Relaxed surfaces of GeAs (R3m)

Miller indices refer to the conventional cell with roughly a = 3.8 Å, c = 23.5 Å. A slab's termination, or an adsorbate's site, needn't be the most stable one. Unless it was free, the lattice is the bulk crystal's, which may come from another functional.

A (0001) slab (4 As and 4 Ge atoms), relaxed in r2SCAN with the first 4 atoms held:
8
Lattice="3.7739 0 0 -1.8869 3.2683 0 0 0 26.8072" pbc="T T F"
Ge 0 2.179 10.53
As 0 0 11.652
As 0 2.179 15.155
Ge 1.887 1.089 16.276
As 0 0 6.953
Ge 0 2.179 8.072
Ge 1.887 1.089 18.734
As 0 2.179 19.853

A (0 1 -1 11) slab (14 As and 14 Ge atoms), relaxed in r2SCAN with the first 12 atoms held:
28
Lattice="3.7739 0 0 1.8869 14.5237 0 0 0 28.8583" pbc="T T F"
Ge 3.774 12.172 12.183
Ge 3.774 1.735 12.366
As 3.774 9.741 12.489
As 1.887 3.267 12.676
Ge 1.887 9.475 14.03
Ge 3.774 13.562 14.213
As 1.887 7.044 14.336
As 3.774 0.57 14.522
Ge 3.774 6.779 15.876
Ge 1.887 10.865 16.059
As 3.774 4.348 16.182
As 3.774 12.397 16.369
As 3.774 4.046 7.515
Ge 1.887 2.805 8.489
As 1.887 0.385 8.697
As 3.774 5.53 9.603
Ge 3.774 0.312 10.291
Ge 1.887 4.192 10.434
As 1.887 12.415 10.653
Ge 1.887 4.022 17.703
Ge 3.774 8.181 17.904
As 1.887 1.597 18.001
As 1.887 9.712 18.22
Ge 3.774 0.781 19.434
Ge 1.887 5.498 19.677
As 3.774 7.011 20.066
Ge 3.774 2.775 20.777
As 1.887 4.044 21.696

A (1 0 -1 10) slab (14 As and 14 Ge atoms), relaxed in r2SCAN with the first 12 atoms held:
28
Lattice="3.7739 0 0 0 13.6387 0 0 0 29.4534" pbc="T T F"
Ge 0 7.677 12.432
Ge 1.887 11.768 12.434
As 1.887 6.133 12.672
As 1.887 0.544 12.849
Ge 0 0.74 14.4
Ge 1.887 10.288 14.398
As 0 8.743 14.638
As 0 3.155 14.815
Ge 1.887 3.35 16.366
Ge 0 12.899 16.365
As 1.887 11.354 16.605
As 1.887 5.765 16.781
As 0 5.588 7.48
Ge 1.887 6.783 8.509
As 1.887 9.192 8.825
As 0 4.012 9.499
Ge 1.887 5.31 10.39
Ge 0 9.192 10.421
As 0 11.593 10.894
Ge 1.887 1.86 18.332
Ge 0 6.021 18.312
As 0 0.316 18.577
As 0 8.43 18.695
Ge 0 4.464 20.222
Ge 1.887 9.186 20.159
As 1.887 2.934 20.544
Ge 1.887 7.138 21.424
As 0 5.836 22.298
